Relaxed structures from a DFT study of Sn at the Σ5 (210)[001] symmetric tilt grain boundary in bcc Mo

They can include metastable forms and reference structures, such as a clean host or a free molecule. Learned potentials proposed many of the starting structures, and made any amorphous part.

A bicrystal and its third vector (Mo145Sn), relaxed in r2SCAN:
146
Lattice="12.6031 0 0.0071 0 7.0453 0.0044 0.0148 0.0163 26.2353" pbc="T T T"
Mo 4.401 1.777 0.129
Mo 6.961 1.765 0.293
Mo 2.401 4.189 1.031
Mo 5.534 4.227 1.044
Mo 8.643 4.186 1.04
Mo 11.812 4.155 1.011
Mo 10.288 6.408 1.44
Mo 0.777 6.452 1.396
Mo 7.124 6.35 1.51
Mo 3.925 6.382 1.476
Mo 11.824 1.424 2.274
Mo 2.43 1.409 2.363
Mo 5.533 1.392 2.483
Mo 8.662 1.398 2.455
Mo 0.811 3.531 3.028
Mo 10.243 3.532 3.045
Mo 3.973 3.54 3.067
Mo 7.094 3.532 3.093
Mo 2.38 5.667 3.696
Mo 5.531 5.659 3.739
Mo 8.684 5.659 3.725
Mo 11.834 5.67 3.664
Mo 0.802 0.695 4.401
Mo 10.265 0.698 4.433
Mo 3.95 0.701 4.452
Mo 7.108 0.697 4.468
Mo 2.379 2.834 5.132
Mo 11.832 2.832 5.11
Mo 5.532 2.839 5.195
Mo 8.683 2.835 5.178
Mo 0.804 4.943 5.811
Mo 3.957 4.942 5.843
Mo 10.258 4.935 5.827
Mo 7.108 4.948 5.87
Mo 2.379 0.004 6.531
Mo 11.831 7.048 6.512
Mo 5.53 7.048 6.581
Mo 8.688 7.046 6.566
Mo 0.804 2.106 7.228
Mo 3.958 2.111 7.275
Mo 7.107 2.115 7.278
Mo 10.256 2.109 7.263
Mo 2.379 4.214 7.92
Mo 11.833 4.212 7.907
Mo 5.532 4.219 7.968
Mo 8.683 4.218 7.957
Mo 0.804 6.359 8.632
Mo 10.258 6.351 8.649
Mo 3.959 6.354 8.662
Mo 7.108 6.362 8.705
Mo 2.373 1.388 9.378
Mo 5.519 1.391 9.426
Mo 8.698 1.391 9.415
Mo 11.838 1.388 9.368
Mo 0.802 3.522 10.007
Mo 3.929 3.523 10.044
Mo 10.285 3.522 10.032
Mo 7.108 3.529 10.054
Mo 2.362 5.659 10.644
Mo 11.848 5.661 10.636
Mo 5.435 5.597 10.745
Mo 8.787 5.604 10.727
Mo 0.807 0.715 11.592
Mo 10.205 0.675 11.638
Mo 4.01 0.668 11.654
Sn 7.1 0.606 11.988
Mo 2.351 2.846 12.068
Mo 11.852 2.84 12.064
Mo 5.473 2.982 12.106
Mo 8.737 2.972 12.098
Mo 0.78 5.275 12.797
Mo 3.275 5.324 13.077
Mo 10.877 5.308 13.055
Mo 8.392 5.284 13.325
Mo 5.75 5.298 13.366
Mo 0.798 2.908 14.131
Mo 3.973 2.889 14.174
Mo 7.095 2.88 14.18
Mo 10.222 2.885 14.169
Mo 2.332 0.637 14.549
Mo 11.861 0.633 14.534
Mo 5.468 0.735 14.728
Mo 8.724 0.728 14.719
Mo 0.794 5.648 15.379
Mo 10.212 5.676 15.536
Mo 3.971 5.68 15.555
Mo 7.095 5.715 15.62
Mo 2.38 3.547 16.163
Mo 11.811 3.547 16.155
Mo 5.539 3.565 16.22
Mo 8.65 3.564 16.213
Mo 0.794 1.407 16.789
Mo 10.241 1.422 16.843
Mo 3.948 1.424 16.855
Mo 7.094 1.436 16.897
Mo 11.829 6.384 17.54
Mo 2.362 6.383 17.551
Mo 5.518 6.382 17.615
Mo 8.673 6.382 17.608
Mo 0.795 4.251 18.24
Mo 3.943 4.25 18.301
Mo 10.248 4.25 18.285
Mo 7.094 4.252 18.339
Mo 11.826 2.145 18.95
Mo 2.367 2.148 18.959
Mo 5.517 2.144 19
Mo 8.671 2.143 18.992
Mo 0.797 0.037 19.643
Mo 3.942 0.038 19.694
Mo 7.093 0.037 19.727
Mo 10.247 0.036 19.672
Mo 2.369 4.979 20.383
Mo 5.52 4.972 20.428
Mo 8.671 4.972 20.419
Mo 11.825 4.978 20.371
Mo 0.795 2.872 21.031
Mo 3.943 2.868 21.093
Mo 7.094 2.867 21.129
Mo 10.248 2.867 21.067
Mo 2.374 0.734 21.783
Mo 5.52 0.731 21.835
Mo 8.661 0.728 21.818
Mo 11.824 0.732 21.766
Mo 0.796 5.693 22.487
Mo 3.943 5.702 22.532
Mo 10.246 5.692 22.513
Mo 7.091 5.702 22.577
Mo 11.835 3.566 23.145
Mo 2.352 3.575 23.163
Mo 5.513 3.566 23.21
Mo 8.686 3.566 23.199
Mo 0.792 1.425 23.747
Mo 10.268 1.431 23.785
Mo 3.892 1.445 23.865
Mo 7.105 1.458 23.961
Mo 11.806 6.386 24.727
Mo 2.4 6.415 24.758
Mo 8.64 6.441 24.811
Mo 5.545 6.479 24.836
Mo 3.923 4.226 25.2
Mo 7.118 4.186 25.228
Mo 10.289 4.219 25.198
Mo 0.792 4.261 25.188
Mo 11.966 1.8 25.944
Mo 1.927 1.802 26.103
Mo 9.46 1.709 26.235
